Relaxed structures: Cmcm FeAl6(100) on F-43m YNiSb(110)

1 cell of FeAl6(100) on 2 of YNiSb(110), with [010] along [001]; the film is strained by +3.0% and −1.2% in the plane and −0.1% along its normal. The learned potential PET-MAD placed the film on the substrate, for up to three pairs of terminations. DFT then relaxed up to 6 Å on each side of the interface, with the rest of the substrate held and the rest of the film rigid, and the same atoms of each slab alone.

The interface (48 Al, 8 Fe, 20 Ni, 20 Sb and 20 Y atoms), relaxed in r2SCAN+rVV10:
116
Lattice="0 6.312 0 -8.9265 0 0 0 0 50.4" pbc="T T F"
Sb -6.695 0.065 7.316
Sb -2.231 0.065 7.316
Y -6.698 3.201 7.377
Y -2.234 3.201 7.377
Ni -4.467 1.512 7.567
Ni -0.003 1.512 7.567
Sb -4.465 3.168 9.602
Sb -0.002 3.168 9.602
Ni -6.695 4.711 9.619
Ni -2.232 4.711 9.619
Y -4.463 6.306 9.625
Y 0 6.306 9.625
Sb -6.695 0 11.852
Sb -2.232 0 11.852
Ni -4.463 1.578 11.852
Ni 0 1.578 11.852
Y -6.695 3.156 11.852
Y -2.232 3.156 11.852
Y -4.463 0 14.083
Y 0 0 14.083
Sb -4.463 3.156 14.083
Sb 0 3.156 14.083
Ni -6.695 4.734 14.083
Ni -2.232 4.734 14.083
Sb -6.695 0 16.315
Sb -2.232 0 16.315
Ni -4.463 1.578 16.315
Ni 0 1.578 16.315
Y -6.695 3.156 16.315
Y -2.232 3.156 16.315
Y -4.463 0 18.547
Y 0 0 18.547
Sb -4.463 3.156 18.547
Sb 0 3.156 18.547
Ni -6.695 4.734 18.547
Ni -2.232 4.734 18.547
Sb -6.695 0 20.778
Sb -2.232 0 20.778
Ni -4.463 1.578 20.778
Ni 0 1.578 20.778
Y -6.695 3.156 20.778
Y -2.232 3.156 20.778
Y -8.924 0.005 22.988
Y -4.464 0 22.982
Sb -4.468 3.169 23.024
Sb -0.003 3.167 23.03
Ni -6.697 4.729 22.997
Ni -2.232 4.73 22.99
Sb -6.693 0.095 25.186
Sb -2.221 0.093 25.17
Ni -4.467 1.587 25.154
Ni -0.004 1.582 25.215
Y -6.721 3.27 25.323
Y -2.231 3.27 25.314
Sb -4.482 3.029 27.345
Y -8.909 5.979 27.401
Y -4.421 6.218 27.444
Sb -0.046 2.905 27.465
Ni -2.341 3.575 28.681
Ni -6.627 3.455 28.761
Al -6.624 5.878 29.527
Al -2.151 5.95 29.541
Al -8.403 1.611 29.743
Al -4.38 4.297 29.8
Al -5.659 2.002 30.427
Al -3.037 2.035 30.547
Al -1.149 3.839 30.72
Fe -4.39 0.065 30.971
Al -7.482 3.899 30.952
Fe -8.868 5.923 31.021
Al -6.652 0.014 32.123
Al -2.195 6.09 32.129
Al -0.069 1.678 32.293
Al -4.529 4.344 32.343
Al -4.352 1.24 33.124
Al -6.641 2.856 33.236
Al -2.215 3.073 33.199
Al -8.852 4.783 33.198
Al -1.358 0.764 34.537
Al -5.815 5.248 34.544
Al -7.66 0.716 34.559
Fe 0 2.744 34.591
Fe -4.462 3.252 34.578
Al -3.172 5.27 34.557
Al -2.244 2.998 35.849
Al -4.474 1.162 35.897
Al -6.705 2.995 35.851
Al -0.015 4.834 35.9
Al -0.01 1.675 36.88
Al -4.472 4.322 36.879
Al -6.708 6.153 36.929
Al -2.245 6.157 36.932
Fe -4.48 0.089 38.23
Al -5.792 2.09 38.23
Al -3.161 2.102 38.23
Al -7.621 3.908 38.228
Al -1.321 3.9 38.229
Fe -0.007 5.907 38.231
Al -0.012 1.613 39.629
Al -4.474 4.38 39.629
Al -6.703 6.153 39.566
Al -2.244 6.153 39.563
Al -4.471 1.196 40.493
Al -0.007 4.801 40.489
Al -6.706 2.998 40.599
Al -2.245 3.002 40.598
Fe -0.01 2.716 41.809
Fe -4.475 3.283 41.819
Al -7.66 0.696 42.16
Al -1.291 0.698 42.158
Al -5.749 5.305 42.163
Al -3.193 5.302 42.161
Al -4.471 1.252 43.102
Al -6.712 3.003 43.139
Al -2.244 2.997 43.145
Al -0.024 4.75 43.099

The strained slab of Cmcm FeAl6(100) alone (48 Al and 8 Fe atoms), relaxed in r2SCAN+rVV10:
56
Lattice="0 6.312 0 -8.9265 0 0 0 0 26.88" pbc="T T F"
Al -2.064 0.001 6.721
Al -8.641 1.59 6.736
Al -4.178 4.457 6.736
Al -6.527 6.046 6.722
Al -5.629 2.184 7.38
Al -1.166 3.863 7.376
Al -3.086 2.196 7.819
Al -7.551 3.85 7.818
Fe -4.388 0.185 7.996
Fe -8.852 5.862 7.996
Al -6.659 0.074 9.229
Al -2.196 5.972 9.229
Al -0.105 1.651 9.327
Al -4.569 4.396 9.327
Al -4.326 1.282 10.176
Al -6.661 2.847 10.235
Al -2.197 3.199 10.234
Al -8.789 4.764 10.176
Al -7.719 0.741 11.603
Al -1.417 0.803 11.564
Fe -0.046 2.776 11.608
Fe -4.509 3.27 11.607
Al -5.882 5.242 11.563
Al -3.256 5.305 11.604
Al -4.531 1.187 12.922
Al -6.762 3.02 12.876
Al -2.301 3.023 12.873
Al -0.072 4.859 12.924
Al -0.066 1.699 13.905
Al -4.528 4.347 13.904
Al -6.764 6.178 13.954
Al -2.301 6.182 13.956
Fe -4.537 0.114 15.255
Al -5.849 2.115 15.255
Al -3.217 2.127 15.255
Al -7.678 3.932 15.253
Al -1.377 3.925 15.254
Fe -0.063 5.931 15.255
Al -6.76 6.178 16.591
Al -2.3 6.178 16.588
Al -0.068 1.638 16.654
Al -4.53 4.405 16.654
Al -4.528 1.22 17.518
Al -0.063 4.826 17.514
Al -6.762 3.022 17.624
Al -2.302 3.027 17.623
Fe -0.067 2.741 18.833
Fe -4.532 3.308 18.844
Al -7.717 0.721 19.185
Al -1.347 0.723 19.183
Al -5.805 5.33 19.188
Al -3.25 5.327 19.185
Al -4.528 1.277 20.127
Al -0.08 4.774 20.124
Al -6.768 3.028 20.164
Al -2.3 3.022 20.169
